Relaxed point defects in MgIn2P4S12 (P2)

Each is one defect in a periodic cell, named by the atoms that it adds and removes. Nearby atoms may have rearranged, and its site needn't be the most stable one. Unless it was free, the lattice is the bulk crystal's, which may come from another functional.

Mg in place of one P atom (In6Mg4P11S36, charge -4, atomic moments summing to 0.7 μB), loosely relaxed in r2SCAN+rVV10:
57
Lattice="8.0347 0 -6.5679 0 10.5349 0 10.1914 0 6.5662" pbc="T T T"
Mg 8.083 6.965 -6.49
In 8.185 3.436 -6.443
P 8.02 10.53 -5.378
S 6.064 0.051 -4.896
S 8.714 5.267 -4.856
S 8.967 8.8 -4.851
S 9.05 1.597 -4.781
S 14.294 3.688 -1.861
S 8.043 0 -1.773
S 11.078 1.493 -1.762
S 5.139 1.633 -1.767
S 10.932 5.311 -1.755
S 14.089 0.036 -1.686
S 5.122 8.807 -1.684
S 1.995 0.015 -1.55
S 8.037 3.583 -1.598
S 2.019 3.655 -1.613
S 8.024 6.989 -1.595
S 14.203 7.031 -1.65
S 11.207 8.736 -1.644
S 4.931 5.228 -1.501
S 2.089 6.991 -1.475
P 15.194 5.287 -1.164
P 6.114 10.524 -1.191
P 8.986 5.247 -1.113
P 12.153 10.5 -1.139
P 2.982 5.222 -0.679
Mg 12.15 6.934 -0.085
In 9.11 8.948 -0.07
In 12.212 3.283 -0.043
In 15.188 8.932 -0.012
In 5.835 3.364 0.15
Mg 5.981 6.978 0.057
In 3.101 8.798 0.127
P 6.128 0.03 1.028
P 15.172 5.265 1.046
P 9.126 5.27 1.099
P 12.149 10.487 1.104
S 4.214 0.163 1.545
S 7.289 1.574 1.515
S 10.139 7.012 1.529
S 10.222 0.024 1.64
S 15.976 3.532 1.565
S 13.224 5.352 1.604
S 16.108 7.022 1.582
S 13.082 8.719 1.571
S 7.119 8.834 1.555
S 13.218 1.488 1.743
S 10.052 3.651 1.73
S 7.187 5.353 1.664
S 4.217 7.284 1.727
S 4.254 3.309 1.95
Mg 3.027 5.261 1.95
S 9.126 5.366 4.93
S 9.244 1.665 4.99
S 9.27 8.841 5
P 10.263 0.033 5.538

Mg in place of one S atom (In6Mg4P12S35, charge +2), relaxed in r2SCAN+rVV10:
57
Lattice="8.0347 0 -6.5679 0 10.5349 0 10.1914 0 6.5662" pbc="T T T"
Mg 8.023 6.988 -6.534
P 8.093 0.002 -5.409
S 9.088 5.252 -4.966
S 9.049 8.811 -4.882
S 6.178 0.107 -4.84
S 9.037 1.733 -4.807
S 8.342 3.656 -1.891
S 11.206 1.709 -1.794
S 14.151 0.076 -1.712
S 14.201 3.678 -1.699
S 11.131 5.381 -1.677
S 11.196 8.864 -1.666
S 4.963 1.633 -1.625
S 2.086 3.461 -1.623
S 4.998 5.235 -1.567
S 2.049 6.806 -1.617
S 8.112 7.057 -1.634
S 14.244 7.085 -1.628
S 5.17 8.799 -1.602
S 2.014 10.519 -1.644
S 7.983 0.227 -1.533
P 12.233 0.035 -1.177
P 9.159 5.357 -1.178
P 6.044 0.037 -1.071
P 15.161 5.336 -1.114
P 3.02 5.096 -0.984
In 6.395 3.363 -0.371
In 2.966 8.689 -0.12
In 18.165 3.425 -0.03
In 12.224 3.485 0.022
Mg 12.199 7.097 -0.009
In 9.142 8.991 -0.036
In 15.247 9.014 0.04
Mg 6.081 7.011 0.077
P 9.179 5.261 1.03
P 12.141 0.101 1.059
P 15.22 5.307 1.094
P 3.087 5.024 1.218
P 5.932 10.531 1.161
S 7.18 5.203 1.509
S 10.22 0.094 1.628
S 13.198 1.703 1.613
S 10.092 3.581 1.575
S 13.245 5.362 1.633
S 4.003 6.856 1.615
S 10.076 7.012 1.593
S 16.183 7.03 1.64
S 13.133 8.913 1.591
S 16.113 3.615 1.651
S 7.122 8.969 1.705
S 6.311 1.918 1.831
S 4.038 10.163 1.779
Mg 3.598 2.035 2.233
S 9.239 1.626 4.905
S 9.094 5.313 4.905
S 9.282 8.83 5
P 10.284 0.023 5.491

Mg in place of one S atom (In6Mg4P12S35, charge +4), loosely relaxed in r2SCAN+rVV10:
57
Lattice="8.0347 0 -6.5679 0 10.5349 0 10.1914 0 6.5662" pbc="T T T"
P 7.999 0.003 -5.579
S 9.037 8.816 -5.072
S 9.016 1.661 -5.048
S 6.103 10.527 -4.958
S 6.008 3.577 -4.873
S 6.054 6.896 -4.907
Mg 6.887 5.225 -3.202
S 14.013 0.108 -1.873
S 8.276 3.58 -1.886
S 8.2 6.908 -1.8
S 5.115 1.642 -1.652
S 11.073 1.653 -1.715
S 14.305 3.547 -1.699
S 11.185 5.271 -1.668
S 8.037 10.522 -1.738
S 14.275 6.99 -1.641
S 5.114 8.793 -1.625
S 11.143 8.817 -1.635
S 2.093 6.931 -1.454
S 2.174 3.494 -1.395
S 5.032 5.226 -1.398
P 12.127 0.036 -1.183
P 9.232 5.246 -1.169
P 15.183 5.233 -1.145
P 6.137 10.52 -1.127
P 2.991 5.212 -0.906
In 15.132 9.174 -0.205
In 3.039 9.153 -0.102
In 6.383 3.174 -0.041
In 12.19 3.294 -0.049
Mg 12.193 7.036 -0.024
Mg 6.214 7.085 -0.013
In 9.199 9.141 0.068
P 9.208 5.231 1.034
P 12.21 0.038 1.056
P 15.177 5.237 1.051
P 6.083 10.504 1.111
P 3.657 5.28 1.232
S 7.203 5.2 1.495
S 10.089 7.002 1.538
S 13.215 8.83 1.527
S 13.271 1.645 1.601
S 10.118 3.573 1.625
S 13.244 5.253 1.621
S 7.108 8.787 1.618
S 4.161 0.016 1.686
S 10.314 0.104 1.722
S 7.156 1.566 1.72
S 4.037 7.078 1.872
S 4.103 3.579 1.972
S 12.11 0.06 4.721
S 9.076 1.533 4.687
S 9.166 8.807 4.783
S 9.167 5.238 4.97
P 10.194 10.511 5.307
In 9.982 3.142 6.323
Mg 10.056 7.167 6.396

Mg in place of one S atom (In6Mg4P12S35, charge -2), loosely relaxed in r2SCAN+rVV10:
57
Lattice="8.0347 0 -6.5679 0 10.5349 0 10.1914 0 6.5662" pbc="T T T"
P 7.862 0.19 -5.287
S 9.238 5.4 -4.973
S 8.978 1.841 -4.869
S 6.726 7.525 -4.938
S 5.955 3.732 -4.792
Mg 8.434 8.707 -3.781
S 5.189 1.623 -1.826
S 8.106 3.585 -1.818
S 8.049 10.38 -1.796
S 11.131 1.517 -1.678
S 14.232 3.646 -1.72
S 4.993 5.195 -1.707
S 11.063 5.208 -1.746
S 8.167 6.987 -1.666
S 4.983 8.817 -1.665
S 14.112 10.454 -1.664
S 2.206 7.031 -1.628
S 11.169 8.734 -1.633
S 14.28 7.056 -1.465
S 2.056 10.458 -1.397
P 9.114 5.176 -1.224
P 6.042 10.451 -1.225
P 3.009 5.237 -1.145
P 12.216 10.451 -1.11
P 15.112 5.265 -0.904
Mg 5.993 7.028 -0.184
In 12.217 3.196 -0.09
In 6.042 3.318 -0.052
Mg 12.177 6.878 -0.021
In 18.088 3.41 0.055
In 9.136 8.867 0.055
In 15.404 8.975 0.234
In 2.55 8.888 0.759
P 6.11 0.014 1.01
P 9.111 5.157 0.984
P 3.155 5.208 1.06
P 12.144 10.401 1.128
P 15.04 5.386 1.319
S 16.045 0.572 1.403
S 7.274 1.586 1.462
S 12.974 4.99 1.479
S 7.135 5.292 1.467
S 10.078 6.88 1.549
S 7.016 8.771 1.533
S 3.983 3.453 1.571
S 9.959 3.472 1.552
S 4.262 6.813 1.633
S 13.13 8.672 1.629
S 4.261 0.169 1.69
S 13.068 1.518 1.737
S 10.219 10.434 1.707
S 9.372 1.677 4.821
S 12.187 3.624 4.881
S 9.264 8.937 4.929
S 9.039 5.247 5.011
P 10.301 0.062 5.595
Mg 10.302 7.01 6.323

Mg in place of one S atom (In6Mg4P12S35, charge -4), loosely relaxed in r2SCAN+rVV10:
57
Lattice="8.0347 0 -6.5679 0 10.5349 0 10.1914 0 6.5662" pbc="T T T"
In 8.217 3.49 -6.381
P 7.88 0.07 -5.127
S 9.028 5.602 -4.96
S 8.968 8.799 -4.915
S 9.624 2.268 -4.817
S 11.05 1.335 -2.213
S 14.343 3.633 -1.911
S 14.114 0.012 -1.805
S 5.173 1.608 -1.804
S 8.05 10.464 -1.835
S 10.885 5.243 -1.743
S 14.213 6.964 -1.697
S 11.254 8.678 -1.709
S 4.921 5.369 -1.627
S 8.045 6.972 -1.62
S 2.054 7.082 -1.566
S 5.055 8.829 -1.616
S 1.912 0.166 -1.452
S 7.949 3.588 -1.518
P 12.181 10.491 -1.283
P 15.227 5.232 -1.21
P 6.137 10.532 -1.215
P 8.979 5.222 -1.058
P 3 5.346 -0.981
Mg 12.134 6.809 -0.154
Mg 6.008 7.03 -0.061
In 9.171 8.884 -0.118
In 15.133 8.876 -0.106
In 12.047 3.084 0.053
In 2.975 9.002 0.081
In 5.859 3.376 0.255
P 6.279 0.004 1.008
P 15.214 5.215 1.015
P 12.169 10.461 1.036
P 9.065 5.306 1.167
P 3.017 5.304 1.277
S 12.978 8.609 1.421
S 10.206 0.077 1.475
S 10.168 7.011 1.515
S 16.156 6.954 1.538
S 7.088 8.74 1.524
S 4.345 0.106 1.635
S 7.416 1.49 1.612
S 16.147 3.56 1.626
S 13.278 5.267 1.567
S 4.032 7.116 1.585
S 7.111 5.512 1.656
S 16.063 10.329 1.652
S 9.883 3.713 1.931
S 13.254 1.253 1.969
Mg 3.849 2.618 2.115
S 12.246 3.74 4.882
S 9.182 5.389 4.954
S 9.267 8.976 4.963
S 9.223 1.772 5.127
P 10.186 0.13 5.773
Mg 10.166 7.162 6.525

Mg in place of one S atom (In6Mg4P12S35, charge +1, atomic moments summing to 0.6 μB), loosely relaxed in r2SCAN+rVV10:
57
Lattice="8.0347 0 -6.5679 0 10.5349 0 10.1914 0 6.5662" pbc="T T T"
Mg 8.018 6.986 -6.521
P 8.108 10.529 -5.407
S 9.115 5.219 -5.004
S 9.055 8.796 -4.893
S 6.197 0.101 -4.815
S 9.071 1.717 -4.82
S 11.216 1.707 -1.818
S 8.281 3.654 -1.785
S 4.918 5.4 -1.777
S 14.152 0.052 -1.698
S 2.081 3.495 -1.701
S 14.201 3.674 -1.702
S 11.117 5.364 -1.67
S 11.18 8.873 -1.658
S 4.917 1.54 -1.643
S 8.131 7.05 -1.617
S 14.252 7.086 -1.622
S 5.196 8.746 -1.585
S 7.973 0.203 -1.499
P 12.227 0.034 -1.179
P 3.021 5.144 -1.079
P 9.141 5.332 -1.137
P 15.165 5.33 -1.122
P 6.029 0.014 -1.033
In 6.16 3.472 -0.291
In 2.993 8.682 -0.156
In 12.19 3.501 0.005
Mg 12.206 7.101 -0.036
In 9.123 8.984 0.007
Mg 6.101 6.969 0.058
In 15.25 9.025 0.062
P 12.137 0.124 1.056
P 3.119 4.978 1.136
P 9.203 5.321 1.077
P 15.229 5.301 1.085
P 5.939 10.476 1.207
S 10.219 0.143 1.624
S 13.208 1.722 1.59
S 10.132 3.639 1.625
S 16.137 3.617 1.638
S 7.26 5.333 1.637
S 13.258 5.371 1.616
S 4.017 6.804 1.574
S 16.189 7.029 1.631
S 10.18 7.064 1.576
S 13.126 8.931 1.594
S 7.107 8.876 1.719
S 4.021 10.103 1.773
S 6.327 1.797 1.933
Mg 3.69 2.004 2.192
S 12.194 0.007 4.922
S 9.227 1.626 4.918
S 9.096 5.318 4.904
S 12.151 6.842 4.958
S 9.267 8.836 4.999
P 10.277 0.02 5.495
In 10.175 3.423 6.52

Mg in place of one S atom (In6Mg4P12S35, charge +3, atomic moments summing to 0.6 μB), loosely relaxed in r2SCAN+rVV10:
57
Lattice="8.0347 0 -6.5679 0 10.5349 0 10.1914 0 6.5662" pbc="T T T"
P 8.014 10.529 -5.563
S 6.108 0.007 -4.964
S 9.038 1.649 -5.028
S 9.019 8.802 -5.026
S 6.062 3.58 -4.901
S 6.083 6.889 -4.919
Mg 6.882 5.21 -3.175
S 14.028 0.104 -1.87
S 8.193 3.579 -1.79
S 8.178 6.902 -1.756
S 8.049 10.513 -1.755
S 5.13 1.638 -1.699
S 11.084 1.645 -1.717
S 14.304 3.551 -1.714
S 11.151 5.251 -1.674
S 14.282 6.988 -1.642
S 5.14 8.79 -1.623
S 11.16 8.813 -1.646
S 2.173 3.514 -1.507
S 2.09 6.942 -1.524
S 5.009 5.248 -1.416
P 12.14 0.03 -1.186
P 15.197 5.229 -1.158
P 9.195 5.228 -1.141
P 6.144 10.526 -1.139
P 2.982 5.226 -0.909
In 15.151 9.168 -0.199
In 12.183 3.298 -0.058
Mg 12.196 7.022 -0.042
In 3.091 9.013 -0.005
In 9.193 9.129 0.047
In 6.106 3.251 0.075
Mg 6.148 7.056 0.064
P 15.212 5.23 1.037
P 6.103 0.005 1.095
P 12.221 0.032 1.052
P 9.204 5.241 1.06
P 3.227 5.295 1.306
S 10.114 7.013 1.529
S 13.226 8.823 1.521
S 13.274 1.645 1.597
S 10.149 3.595 1.648
S 7.222 5.239 1.573
S 13.277 5.243 1.608
S 7.123 8.824 1.619
S 4.183 0.09 1.656
S 10.328 0.088 1.716
S 7.189 1.601 1.666
S 4.095 7.09 1.72
S 4.12 3.62 1.865
S 9.139 1.522 4.688
S 9.181 8.804 4.801
S 12.162 10.525 4.788
S 9.177 5.236 4.955
P 10.241 10.492 5.329
In 10.089 3.143 6.296
Mg 10.105 7.155 6.39

Mg in place of one S atom (In6Mg4P12S35, charge -1, atomic moments summing to 0.6 μB), loosely relaxed in r2SCAN+rVV10:
57
Lattice="8.0347 0 -6.5679 0 10.5349 0 10.1914 0 6.5662" pbc="T T T"
P 7.826 0.16 -5.296
S 9.204 5.342 -5.007
S 6.516 7.435 -5.018
S 8.968 1.782 -4.851
S 6.004 3.632 -4.822
Mg 8.19 8.65 -3.756
S 5.15 1.608 -1.785
S 8.145 3.579 -1.793
S 8.045 10.408 -1.79
S 11.132 1.582 -1.678
S 2.106 3.55 -1.713
S 14.222 3.604 -1.699
S 5.025 5.207 -1.682
S 11.095 5.241 -1.712
S 2.175 6.973 -1.668
S 5.043 8.791 -1.704
S 14.102 10.51 -1.685
S 8.172 6.987 -1.636
S 11.192 8.776 -1.618
S 14.281 7.01 -1.508
S 2.042 10.472 -1.359
P 3.031 5.223 -1.161
P 9.135 5.182 -1.206
P 6.04 10.443 -1.214
P 12.203 10.514 -1.111
P 15.152 5.236 -1
Mg 5.988 7.036 -0.134
In 6.049 3.304 -0.043
In 12.183 3.277 -0.044
Mg 12.197 6.952 -0.013
In 9.149 8.915 0.059
In 15.344 9.048 0.134
In 2.474 8.851 0.816
P 3.141 5.195 1.05
P 9.13 5.195 1.006
P 6.085 10.523 1.026
P 12.147 10.482 1.128
P 15.158 5.231 1.215
S 16.019 0.569 1.435
S 7.209 1.581 1.519
S 7.16 5.276 1.503
S 7.035 8.766 1.547
S 3.989 3.466 1.592
S 10.034 3.532 1.59
S 13.127 5.131 1.567
S 4.196 6.829 1.633
S 10.106 6.917 1.557
S 13.141 8.757 1.624
S 4.224 0.095 1.699
S 10.225 10.497 1.705
S 13.062 1.609 1.755
S 9.326 1.649 4.82
S 9.264 8.912 4.923
S 9.075 5.216 4.952
P 10.287 0.047 5.587
Mg 10.287 6.993 6.312
In 10.224 3.355 6.523

Mg in place of one S atom (In6Mg4P12S35, charge -3, atomic moments summing to 0.7 μB), loosely relaxed in r2SCAN+rVV10:
57
Lattice="8.0347 0 -6.5679 0 10.5349 0 10.1914 0 6.5662" pbc="T T T"
In 8.278 3.387 -6.276
P 7.879 0.035 -5.193
S 9.012 5.591 -4.983
S 8.936 8.758 -4.947
S 9.594 2.271 -4.568
S 11.197 1.534 -1.947
S 5.151 1.589 -1.818
S 14.234 3.609 -1.837
S 8.042 10.47 -1.811
S 14.124 10.49 -1.833
S 10.906 5.236 -1.729
S 14.196 6.951 -1.694
S 11.204 8.729 -1.749
S 2.053 3.699 -1.622
S 4.921 5.36 -1.631
S 8.057 6.975 -1.621
S 2.051 7.057 -1.596
S 5.066 8.814 -1.595
S 1.923 0.178 -1.455
S 7.954 3.585 -1.529
P 12.211 10.467 -1.272
P 15.201 5.216 -1.195
P 6.124 10.53 -1.195
P 8.975 5.219 -1.075
P 3 5.335 -0.98
Mg 12.132 6.884 -0.151
In 9.133 8.897 -0.089
In 15.169 8.85 -0.132
In 12.098 3.266 0.03
Mg 6.017 7.002 -0.039
In 2.962 8.977 0.068
In 5.844 3.363 0.221
P 6.25 0.005 1.04
P 15.218 5.2 1.026
P 12.156 10.468 0.979
P 9.101 5.3 1.138
P 3.008 5.309 1.266
S 10.218 0.095 1.479
S 16.159 6.937 1.528
S 10.181 7.016 1.513
S 13.014 8.679 1.473
S 4.304 0.118 1.649
S 7.393 1.484 1.645
S 16.122 3.541 1.646
S 13.263 5.285 1.571
S 4.027 7.107 1.592
S 7.065 8.733 1.55
S 16.068 10.315 1.632
S 13.227 1.45 1.66
S 7.164 5.457 1.685
S 9.99 3.677 1.813
Mg 3.837 2.636 2.085
S 9.132 5.306 4.915
S 9.266 8.96 4.897
S 9.239 1.784 5.143
P 10.181 0.107 5.726
Mg 10.155 7.114 6.461

In in place of one Mg atom (In7Mg2P12S36, charge -3), loosely relaxed in r2SCAN+rVV10:
57
Lattice="8.0347 0 -6.5679 0 10.5349 0 10.1914 0 6.5662" pbc="T T T"
In 8.039 6.437 -6.555
P 8.056 10.468 -5.449
S 8.996 8.717 -4.917
S 6.103 10.483 -4.91
S 9.063 1.5 -4.817
S 9.565 5.184 -4.445
S 5.092 1.628 -1.764
S 8.035 0.062 -1.71
S 2.364 3.576 -1.749
S 8.243 3.623 -1.724
S 13.978 3.601 -1.66
S 2.324 6.981 -1.714
S 14.083 0.081 -1.64
S 11.093 1.646 -1.632
S 5.151 5.34 -1.609
S 8.173 7.045 -1.636
S 13.996 7.054 -1.574
S 5.116 8.842 -1.642
S 11.166 8.86 -1.606
S 11.091 5.348 -1.532
P 6.106 0.023 -1.153
P 14.98 5.271 -1.195
P 12.162 0.051 -1.081
P 3.165 5.226 -1.089
P 9.12 5.302 -1.108
In 6.134 3.37 -0.126
Mg 6.125 7.069 -0.063
In 15.245 8.878 -0.053
In 18.205 3.429 -0.011
In 2.98 8.87 0.039
In 9.111 9.026 -0.009
In 12.104 3.374 0.104
Mg 12.09 7.082 0.068
P 6.063 0.043 1.072
P 12.118 0.025 1.144
P 15.056 5.234 1.085
P 9.108 5.298 1.094
P 3.248 5.242 1.185
S 7.136 5.322 1.517
S 4.142 0.062 1.633
S 7.13 1.634 1.628
S 4.265 3.58 1.64
S 13.064 5.336 1.592
S 4.208 7.037 1.578
S 10.04 7.044 1.63
S 7.062 8.848 1.592
S 13.111 8.847 1.64
S 10.187 0.061 1.696
S 13.144 1.627 1.742
S 9.995 3.619 1.704
S 15.896 6.986 1.71
S 15.839 3.581 1.763
S 8.658 5.277 4.426
S 9.157 1.489 4.793
S 9.237 8.705 4.918
S 12.119 10.483 4.902
P 10.167 10.462 5.438

In in place of one Mg atom (In7Mg2P12S36, charge -2, atomic moments summing to 0.7 μB), relaxed in r2SCAN+rVV10:
57
Lattice="8.0347 0 -6.5679 0 10.5349 0 10.1914 0 6.5662" pbc="T T T"
In 8.034 6.484 -6.563
P 8.037 10.504 -5.455
S 9.019 1.595 -4.875
S 9.001 8.763 -4.921
S 6.096 10.492 -4.907
S 9.541 5.186 -4.454
S 5.098 1.633 -1.759
S 8.032 0.047 -1.718
S 14.079 0.075 -1.653
S 2.283 3.559 -1.681
S 8.222 3.615 -1.715
S 13.968 3.588 -1.675
S 2.272 6.96 -1.675
S 5.107 8.837 -1.651
S 11.088 1.633 -1.636
S 5.112 5.296 -1.624
S 8.169 7.032 -1.637
S 14.012 7.045 -1.59
S 11.169 8.846 -1.601
S 11.089 5.321 -1.533
P 6.105 0.018 -1.157
P 14.973 5.255 -1.213
P 12.16 0.04 -1.081
P 3.142 5.213 -1.056
P 9.114 5.293 -1.104
In 6.141 3.355 -0.106
Mg 6.118 7.054 -0.071
In 15.214 8.893 -0.051
In 3.004 8.889 0.036
In 9.112 9.018 -0.005
In 12.088 3.359 0.089
Mg 12.103 7.058 0.072
P 15.081 5.219 1.045
P 6.063 0.037 1.071
P 12.118 0.021 1.146
P 9.113 5.29 1.097
P 3.247 5.24 1.202
S 7.136 5.308 1.523
S 4.144 0.064 1.64
S 7.132 1.63 1.628
S 13.111 5.292 1.614
S 4.199 7.036 1.584
S 10.05 7.033 1.631
S 7.059 8.843 1.592
S 13.115 8.841 1.648
S 10.19 0.052 1.706
S 13.136 1.633 1.736
S 4.264 3.58 1.656
S 10.009 3.615 1.707
S 15.939 3.564 1.672
S 15.949 6.964 1.666
S 8.681 5.231 4.447
S 9.203 1.595 4.864
S 9.225 8.761 4.919
S 12.125 10.498 4.898
P 10.185 10.505 5.447
In 10.192 3.481 6.562

In in place of one P atom (In7Mg3P11S36, charge +2), loosely relaxed in r2SCAN+rVV10:
57
Lattice="8.0347 0 -6.5679 0 10.5349 0 10.1914 0 6.5662" pbc="T T T"
Mg 8.128 6.957 -6.398
S 9.2 5.042 -4.937
S 9.24 8.373 -4.698
In 7.967 10.313 -4.289
S 7.98 0.07 -1.675
S 5.024 1.676 -1.698
S 8.144 3.611 -1.711
S 14.205 3.68 -1.711
S 4.993 5.253 -1.689
S 14.012 0.012 -1.628
S 11.091 1.652 -1.635
S 11.077 5.283 -1.628
S 8.148 6.999 -1.595
S 14.221 7.104 -1.568
S 4.992 8.846 -1.609
S 2.076 7.046 -1.504
S 11.117 8.84 -1.545
P 5.986 0.033 -1.127
P 3.035 5.259 -1.131
P 9.105 5.252 -1.099
P 15.143 5.338 -1.114
P 12.106 0.036 -1.039
S 1.779 0.462 -0.9
Mg 6.098 6.949 -0.072
In 6.149 3.351 -0.011
In 12.161 3.382 -0.002
Mg 12.168 7.012 0.016
In 9.141 8.838 0.104
In 15.146 9.027 0.167
In 3.129 8.719 0.322
S 1.354 1.466 0.817
P 6.103 0.005 1.108
P 3.138 5.087 1.076
P 9.159 5.223 1.108
P 15.253 5.297 1.086
P 12.118 0.049 1.205
S 16 0.356 1.552
S 7.175 1.598 1.643
S 4.073 3.412 1.595
S 16.229 3.62 1.584
S 7.185 5.264 1.618
S 13.292 5.29 1.64
S 16.209 7.038 1.637
S 7.043 8.772 1.586
S 10.102 3.57 1.676
S 4.194 6.747 1.679
S 10.14 6.945 1.654
S 13.024 8.826 1.733
S 10.173 0.078 1.799
S 13.093 1.699 1.767
S 4.211 10.52 1.771
S 12.214 3.708 4.688
P 10.014 0.081 4.768
S 9.092 5.397 4.905
S 9.257 8.79 4.95
S 8.792 1.567 5.078
In 10.186 3.511 6.369

In in place of one P atom (In7Mg3P11S36, charge +4), relaxed in r2SCAN+rVV10:
57
Lattice="8.0347 0 -6.5679 0 10.5349 0 10.1914 0 6.5662" pbc="T T T"
S 8.936 5.534 -5.007
S 8.907 8.677 -4.917
S 9.28 2.519 -4.733
In 8.142 0.278 -4.154
S 14.215 3.572 -1.87
S 8.208 3.692 -1.871
S 11.028 5.389 -1.804
S 14.179 6.974 -1.767
S 14.119 10.513 -1.708
S 7.945 0.173 -1.574
S 4.952 1.672 -1.617
S 2.143 7.023 -1.6
S 8.119 7.105 -1.604
S 5.007 8.804 -1.554
S 11.152 8.856 -1.572
S 11.131 1.563 -1.527
S 4.983 5.187 -1.55
S 1.94 0.257 -1.311
P 15.147 5.241 -1.274
P 9.076 5.361 -1.177
P 5.935 0.019 -1.084
P 2.997 5.222 -1.084
P 12.248 10.508 -1.014
In 12.118 3.555 -0.317
In 6.386 3.289 -0.196
Mg 12.134 6.944 -0.098
In 15.148 8.802 -0.112
Mg 6.105 6.964 -0.001
In 9.233 8.936 0.146
In 3.011 8.745 0.257
P 15.223 5.205 0.937
P 9.182 5.215 1.021
P 6.048 0.022 1.146
P 2.819 5.193 1.126
P 12.398 10.318 1.218
S 10.15 3.533 1.491
S 16.219 3.57 1.514
S 13.257 5.115 1.503
S 16.182 6.95 1.473
S 7.199 5.188 1.554
S 10.149 6.922 1.622
S 13.132 8.49 1.627
S 7.118 8.856 1.615
S 6.986 1.7 1.719
S 3.254 3.149 1.683
S 10.543 0.188 1.838
S 13.911 1.212 1.766
S 4.115 6.622 1.752
S 4.152 10.406 1.811
S 15.641 10.523 1.827
S 9.08 5.317 4.727
S 12.213 3.635 4.761
S 9.275 8.847 4.763
P 10.224 0.044 5.071
S 8.982 1.55 5.154
In 10.177 3.569 6.349
Mg 10.172 7.089 6.376

In in place of one P atom (In7Mg3P11S36, charge -2), loosely relaxed in r2SCAN+rVV10:
57
Lattice="8.0347 0 -6.5679 0 10.5349 0 10.1914 0 6.5662" pbc="T T T"
In 8.125 3.381 -6.473
Mg 8.043 6.96 -6.514
P 8.029 10.516 -5.394
S 6.082 0.027 -4.885
S 8.981 8.782 -4.88
S 9.053 1.591 -4.801
S 8.679 5.237 -4.843
S 5.123 1.606 -1.756
S 8.044 10.524 -1.762
S 14.098 0.072 -1.694
S 11.129 1.648 -1.654
S 14.159 3.652 -1.719
S 11.004 5.267 -1.656
S 5.133 8.783 -1.661
S 1.987 0.007 -1.582
S 8.077 3.574 -1.609
S 8.092 6.983 -1.594
S 14.179 7.03 -1.63
S 11.193 8.845 -1.644
S 4.957 5.214 -1.543
S 2.073 6.99 -1.522
P 6.12 10.508 -1.172
P 12.18 0.037 -1.115
P 9.019 5.235 -1.1
P 15.131 5.282 -1.108
P 2.975 5.211 -0.872
Mg 12.146 7.029 -0.05
In 12.18 3.356 0.011
In 9.114 8.98 -0.036
In 15.195 8.965 -0.023
In 5.91 3.316 0.093
Mg 6.024 6.971 0.055
In 3.098 8.831 0.092
P 6.133 0.011 1.051
P 12.14 0.018 1.113
P 15.152 5.249 1.09
P 9.158 5.269 1.099
S 7.284 1.565 1.54
S 4.219 0.126 1.584
S 15.969 3.528 1.613
S 13.163 5.305 1.586
S 10.142 7.013 1.562
S 16.058 7.009 1.617
S 7.128 8.816 1.58
S 13.12 8.822 1.605
S 10.225 0.053 1.672
S 13.188 1.628 1.681
S 10.119 3.611 1.665
In 3.043 5.203 1.706
S 7.223 5.286 1.678
S 4.225 7.291 1.752
S 4.311 3.263 1.955
S 12.169 3.632 4.885
S 9.05 5.285 4.934
S 9.225 1.639 4.968
S 9.253 8.818 4.987
P 10.256 0.012 5.519

In in place of one P atom (In7Mg3P11S36, charge +1, atomic moments summing to 0.6 μB), loosely relaxed in r2SCAN+rVV10:
57
Lattice="8.0347 0 -6.5679 0 10.5349 0 10.1914 0 6.5662" pbc="T T T"
Mg 8.088 6.979 -6.4
S 9.386 1.519 -5.456
S 9.195 5.063 -4.916
S 9.197 8.354 -4.656
In 7.917 10.303 -4.278
S 14.081 0.024 -1.68
S 7.959 0.074 -1.686
S 11.144 1.645 -1.74
S 5.023 1.691 -1.686
S 8.137 3.594 -1.723
S 14.225 3.659 -1.697
S 4.98 5.262 -1.671
S 11.062 5.273 -1.665
S 11.178 8.819 -1.67
S 8.119 6.977 -1.633
S 14.248 7.078 -1.579
S 4.955 8.862 -1.594
S 2.068 7.05 -1.487
P 5.967 0.036 -1.119
P 12.159 0.021 -1.143
P 9.095 5.239 -1.126
P 3.021 5.264 -1.107
P 15.16 5.32 -1.094
S 1.831 0.515 -0.609
Mg 6.075 6.972 -0.07
In 6.143 3.358 -0.004
In 12.16 3.356 -0.042
Mg 12.18 7.01 -0.036
In 9.161 8.831 -0.029
In 15.192 9.07 0.134
In 3.071 8.762 0.359
P 12.061 0.018 1.083
P 3.13 5.109 1.097
P 9.162 5.23 1.081
P 15.227 5.29 1.109
P 6.111 10.532 1.11
S 10.103 0.066 1.547
S 7.063 8.766 1.541
S 15.939 0.344 1.636
S 7.172 1.603 1.639
S 4.092 3.449 1.619
S 10.103 3.577 1.646
S 16.182 3.614 1.641
S 7.19 5.271 1.603
S 13.251 5.278 1.617
S 10.136 6.957 1.597
S 12.996 8.818 1.644
S 13.01 1.659 1.729
S 4.18 6.778 1.683
S 16.165 7.028 1.661
S 4.237 10.522 1.807
P 10.23 0.077 4.789
S 12.207 3.694 4.756
S 9.11 5.356 4.948
S 8.945 1.583 5.08
S 9.289 8.819 5.115
In 10.154 3.448 6.451
